Relaxed structures: P63mc BeO(11-20) on P42/mnm SnO2(100)

3 cells of BeO(11-20) on 4 of SnO2(100), with [1-100] along [010]; the film is strained by +2.0% and −2.1% in the plane and +0.0% along its normal. The learned potential PET-MAD placed the film on the substrate, for up to three pairs of terminations. DFT then relaxed up to 6 Å on each side of the interface, with the rest of the substrate held and the rest of the film rigid, and the same atoms of each slab alone.

The strained slab of P63mc BeO(11-20) alone (72 Be and 72 O atoms), relaxed in r2SCAN+rVV10:
144
Lattice="0 4.7519 0 -12.8193 0 0 0 0 28" pbc="T T F"
O -9.993 0.964 6.645
O -5.72 0.964 6.646
O -1.447 0.964 6.645
O -12.129 2.488 6.646
O -7.856 2.488 6.645
O -3.583 2.488 6.646
Be -11.489 1.105 6.82
Be -7.216 1.105 6.82
Be -2.942 1.105 6.82
Be -9.352 2.347 6.82
Be -5.079 2.347 6.82
Be -0.806 2.347 6.82
O -12.101 0.138 7.936
Be -9.458 0.125 7.899
O -7.829 0.138 7.936
Be -5.185 0.125 7.899
O -3.555 0.138 7.936
Be -0.911 0.125 7.899
Be -11.594 3.327 7.9
O -9.965 3.314 7.936
Be -7.321 3.327 7.899
O -5.692 3.314 7.936
Be -3.048 3.327 7.899
O -1.419 3.314 7.936
Be -11.591 0.937 9.313
O -9.963 0.937 9.299
Be -7.318 0.937 9.313
O -5.689 0.937 9.299
Be -3.045 0.937 9.313
O -1.416 0.937 9.299
O -12.099 2.515 9.299
Be -9.455 2.515 9.313
O -7.826 2.515 9.3
Be -5.181 2.515 9.313
O -3.553 2.515 9.299
Be -0.908 2.515 9.313
O -12.101 0.133 10.64
Be -9.456 0.142 10.636
O -7.828 0.133 10.64
Be -5.183 0.142 10.636
O -3.555 0.133 10.64
Be -0.91 0.142 10.636
Be -11.593 3.31 10.636
O -9.964 3.319 10.64
Be -7.319 3.31 10.636
O -5.691 3.319 10.64
Be -3.047 3.31 10.636
O -1.418 3.319 10.64
Be -11.588 0.934 11.981
O -9.966 0.941 11.98
Be -7.315 0.934 11.981
O -5.693 0.941 11.98
Be -3.042 0.934 11.981
O -1.42 0.941 11.98
O -12.102 2.511 11.98
Be -9.452 2.518 11.98
O -7.829 2.511 11.98
Be -5.179 2.518 11.98
O -3.556 2.511 11.98
Be -0.906 2.518 11.98
O -12.102 0.135 13.325
Be -9.452 0.142 13.325
O -7.829 0.135 13.325
Be -5.179 0.142 13.325
O -3.556 0.135 13.325
Be -0.906 0.142 13.325
Be -11.588 3.31 13.325
O -9.966 3.317 13.324
Be -7.315 3.31 13.325
O -5.693 3.317 13.324
Be -3.042 3.31 13.325
O -1.42 3.317 13.324
Be -11.588 0.934 14.669
O -9.966 0.941 14.668
Be -7.315 0.934 14.669
O -5.693 0.941 14.668
Be -3.042 0.934 14.669
O -1.42 0.941 14.668
O -12.102 2.511 14.669
Be -9.452 2.518 14.669
O -7.829 2.511 14.669
Be -5.179 2.518 14.669
O -3.556 2.511 14.669
Be -0.906 2.518 14.669
O -12.102 0.135 16.013
Be -9.452 0.142 16.013
O -7.829 0.135 16.013
Be -5.179 0.142 16.013
O -3.556 0.135 16.013
Be -0.906 0.142 16.013
Be -11.588 3.31 16.013
O -9.966 3.317 16.012
Be -7.315 3.31 16.013
O -5.693 3.317 16.012
Be -3.042 3.31 16.013
O -1.42 3.317 16.012
Be -11.588 0.934 17.357
O -9.966 0.941 17.357
Be -7.315 0.934 17.357
O -5.693 0.941 17.357
Be -3.042 0.934 17.357
O -1.42 0.941 17.357
O -12.102 2.511 17.357
Be -9.452 2.518 17.357
O -7.829 2.511 17.357
Be -5.179 2.518 17.357
O -3.556 2.511 17.357
Be -0.906 2.518 17.357
O -12.098 0.139 18.692
Be -9.451 0.137 18.676
O -7.825 0.139 18.692
Be -5.178 0.137 18.676
O -3.552 0.139 18.692
Be -0.905 0.137 18.676
Be -11.588 3.315 18.676
O -9.963 3.314 18.692
Be -7.315 3.315 18.676
O -5.69 3.314 18.692
Be -3.042 3.315 18.676
O -1.417 3.314 18.692
O -9.966 0.938 20.049
O -5.693 0.938 20.049
O -1.42 0.938 20.049
O -12.102 2.513 20.05
O -7.829 2.513 20.05
O -3.556 2.513 20.05
Be -11.593 0.951 20.083
Be -7.32 0.951 20.083
Be -3.046 0.951 20.083
Be -9.456 2.501 20.081
Be -5.183 2.501 20.081
Be -0.91 2.501 20.081
Be -11.49 3.483 21.159
Be -7.217 3.483 21.159
Be -2.944 3.483 21.159
Be -9.354 4.72 21.161
Be -5.081 4.72 21.161
Be -0.808 4.72 21.161
O -12.131 0.115 21.344
O -7.858 0.115 21.344
O -3.585 0.115 21.344
O -9.994 3.337 21.342
O -5.721 3.337 21.342
O -1.448 3.337 21.342
